Relaxed structures from a DFT study of a Si dangling bond (backed by three Si) near the interface of HfO2 on Si(001)

They can include metastable forms and reference structures, such as a clean host or a free molecule. Learned potentials proposed many of the starting structures, and made any amorphous part.

A reaction's end (H5Hf39O91Si104, net moment 1 μB), relaxed in HSE06:
239
Lattice="10.8885 0 0 0 10.8885 0 -0.3885 -0.5417 31.6355" pbc="T T T"
O 1.459 9.375 0.162
O 1.167 4.148 0.309
Si 7.599 8.421 0.376
Si 0.28 10.482 0.375
Si 5.326 10.714 0.433
Si 2.407 3.107 0.56
H 8.866 0.119 0.71
Si 10.859 5.207 0.667
Si 2.452 8.212 0.74
Si 7.401 3.22 0.757
Si 5.805 5.025 0.767
Si 9.224 9.714 1.546
Si 1.248 1.337 1.705
Si 6.513 1.355 1.849
Si 9.28 4.042 1.923
Si 6.691 6.841 1.917
Si 3.936 9.528 1.94
Si 3.948 4.156 1.957
Si 1.112 6.785 1.98
Si 10.703 2.619 3.146
Si 2.547 0.044 3.209
Si 7.949 0.007 3.18
Si 10.616 8.214 3.2
Si 5.195 2.689 3.281
Si 2.551 5.477 3.297
Si 8.039 5.495 3.297
Si 5.287 8.151 3.272
Si 1.165 4.032 4.54
Si 1.143 9.552 4.536
Si 3.868 1.349 4.648
Si 9.335 1.33 4.557
Si 6.613 4.087 4.573
Si 3.894 6.829 4.64
Si 9.369 6.845 4.647
Si 6.643 9.53 4.593
Si 10.68 -0.014 5.936
Si 7.985 2.717 5.915
Si 10.737 5.427 5.928
Si 2.502 8.193 5.934
Si 5.267 -0.013 5.951
Si 2.507 2.72 5.963
Si 5.253 5.432 5.958
Si 7.98 8.18 5.972
Si 1.146 1.352 7.296
Si 6.628 1.355 7.301
Si 3.886 4.075 7.321
Si 9.349 4.078 7.271
Si 1.186 6.792 7.31
Si 6.617 6.807 7.299
Si 3.887 9.524 7.291
Si 9.341 9.524 7.33
Si 2.528 -0.003 8.629
Si 10.693 2.723 8.646
Si 7.995 5.444 8.621
Si 5.238 8.152 8.646
Si 7.975 -0.007 8.682
Si 5.259 2.706 8.665
Si 2.541 5.439 8.689
Si 10.698 8.145 8.669
Si 3.87 1.338 10.01
Si 9.349 1.37 10.015
Si 1.163 4.061 10.032
Si 6.643 4.098 9.98
Si 3.92 6.794 10.039
Si 9.338 6.771 10.024
Si 1.196 9.517 9.993
Si 6.585 9.507 10.02
Si 10.741 0.007 11.336
Si 8.003 2.765 11.344
Si 5.21 -0.023 11.377
Si 2.524 2.69 11.389
Si 5.289 5.412 11.375
Si 10.705 5.423 11.401
Si 7.927 8.103 11.356
Si 2.548 8.166 11.364
Si 6.568 1.439 12.618
Si 9.337 9.506 12.579
Si 3.921 4.043 12.715
Si 1.227 6.781 12.718
Si 1.179 1.335 12.788
Si 9.351 4.071 12.789
Si 6.61 6.742 12.801
Si 3.868 9.497 12.785
Si 7.972 0.054 13.799
Si 10.673 8.156 13.945
Si 5.256 2.705 14.118
Si 2.631 5.422 14.083
Si 5.204 8.093 14.133
Si 2.527 -0.022 14.183
Si -0.14 2.736 14.161
Si 7.982 5.382 14.195
Si 6.669 9.601 15.141
Si 9.23 1.324 15.29
Si 9.457 6.775 15.401
Si 1.104 9.421 15.414
Si 3.952 1.311 15.546
Si 1.301 4.1 15.502
Si 6.58 4.032 15.587
Si 3.91 6.724 15.622
Si 8.101 8.352 16.421
Si 10.314 10.601 16.548
Si 1.97 7.618 16.637
Si 5.539 -0.007 16.735
Si 0.324 5.867 16.706
Si 7.666 2.299 16.761
Si 2.903 2.967 16.872
Si 5.132 5.207 17.09
O 9.166 9.491 17.187
O 6.621 1.119 17.298
O 6.967 7.667 17.316
O 4.019 4.022 17.541
O 10.586 0.414 18.012
H 8.362 2.839 17.953
H 2.169 8.049 18.038
O 4.992 9.909 17.953
O -0.033 5.413 18.212
O 2.339 2.314 18.257
O 5.724 5.756 18.515
Hf 5.978 7.993 19.034
Hf 9.229 10.221 19.303
Hf 1.001 1.392 19.448
O 7.728 8.96 19.406
O 1.681 10.296 19.531
O 3.913 7.894 19.573
Hf 3.686 10.002 19.704
O 10.577 2.829 19.78
O 8.085 0.882 19.89
O 4.334 1.064 19.947
O 8.584 6.131 19.857
Hf 10.121 4.845 19.964
O 5.977 3.006 20.051
Hf 3.947 3.169 20.224
O 10.115 8.742 20.305
O 2.495 4.564 20.49
Hf 6.839 4.943 20.459
O 5.5 9.726 20.613
O 8.514 3.764 20.655
O 6.525 7.108 20.734
O 10.496 0.371 20.764
Hf 6.248 0.892 20.783
O 2.094 1.98 21.054
O 4.824 5.055 21.062
Hf 3.347 6.619 21.139
Hf 8.386 7.836 21.167
Hf 9.219 1.996 21.378
O 0.353 5.271 21.542
Hf 0.862 9.576 21.468
O 1.528 7.642 21.571
O 2.95 10.07 21.625
O 7.632 9.876 21.885
O 7.323 1.921 22.2
O 4.043 2.884 22.248
Hf 1.67 3.809 22.285
O 4.432 7.672 22.326
O 9.153 6.349 22.423
O 6.911 4.921 22.506
O 5.245 0.46 22.644
O -0.214 2.822 22.552
Hf 3.197 0.86 22.742
Hf 5.712 9.111 22.762
O 3.043 5.445 22.935
O 10.209 8.733 22.851
Hf 0.175 6.765 22.997
Hf 5.016 4.537 23.228
O 7.431 7.952 23.24
O 1.098 -0.237 23.252
O 9.266 0.745 23.367
O 2.044 2.258 23.675
Hf 8.634 9.751 23.705
Hf 7.858 5.998 24.021
Hf 0.217 1.481 24.082
Hf 6.776 1.484 24.108
O 0.881 5.044 24.07
O 1.652 7.731 24.337
O 5.934 3.228 24.425
O 6.706 10.355 24.419
O 3.325 -0.258 24.49
O 5.764 5.987 24.514
O 9.956 6.644 24.844
O 5.003 8.587 24.764
Hf 2.62 5.999 24.957
O 3.684 4.269 25.092
O 8.569 4.417 25.244
Hf 1.675 9.583 25.249
O 0.246 2.86 25.543
O 5.155 1.306 25.61
O 8.038 1.537 25.727
O 8.875 9.599 25.698
O 0.749 0.409 25.783
Hf 10.538 4.807 25.781
O 7.682 7.04 25.837
Hf 4.782 10.259 25.923
Hf 5.711 7.244 26.097
Hf 4.444 3.002 26.373
O 3.693 6.833 26.484
O 1.432 5.691 26.57
Hf 9.439 7.762 26.567
O 0.361 8.72 26.703
O 3.051 9.488 26.777
Hf 7.853 3.251 26.876
O 6.009 4.168 26.912
O 6.244 9.158 27.055
Hf 8.047 -0.178 27.305
Hf 0.523 1.826 27.348
O 2.554 2.692 27.31
O 9.821 3.415 27.395
O 9.905 5.989 27.539
O 9.846 0.508 27.848
O 7.1 1.626 27.948
O 4.538 0.267 27.959
Hf 2.422 6.7 28.13
O 6.166 6.692 28.118
O 8.952 8.908 28.201
O 1.471 0.228 28.523
O 4.752 2.919 28.743
O 3.736 5.269 28.662
Hf -0.028 9.722 28.651
Hf 3.148 9.952 28.813
O 7.799 4.138 28.878
Hf 5.853 4.857 28.903
Hf 10.239 4.644 29.044
O 1.65 8.463 28.979
O 0.613 2.977 29.082
Hf 2.591 3.595 29.135
O 6.958 -0.497 29.186
O 1.291 5.371 29.201
O 4.321 8.356 29.171
Hf 6.312 8.453 29.172
Hf 5.731 1.149 29.311
H 7.518 3.005 30.105
O 7.453 7.373 30.497
O 10.326 10.219 30.5
O 4.407 -0.067 30.632
O 7.09 2.319 30.709
O 2.793 2.464 30.776
O 5.362 4.851 30.826
O 9.799 5.126 30.911
H 2.744 6.968 31.253
O 5.993 8.987 31.567
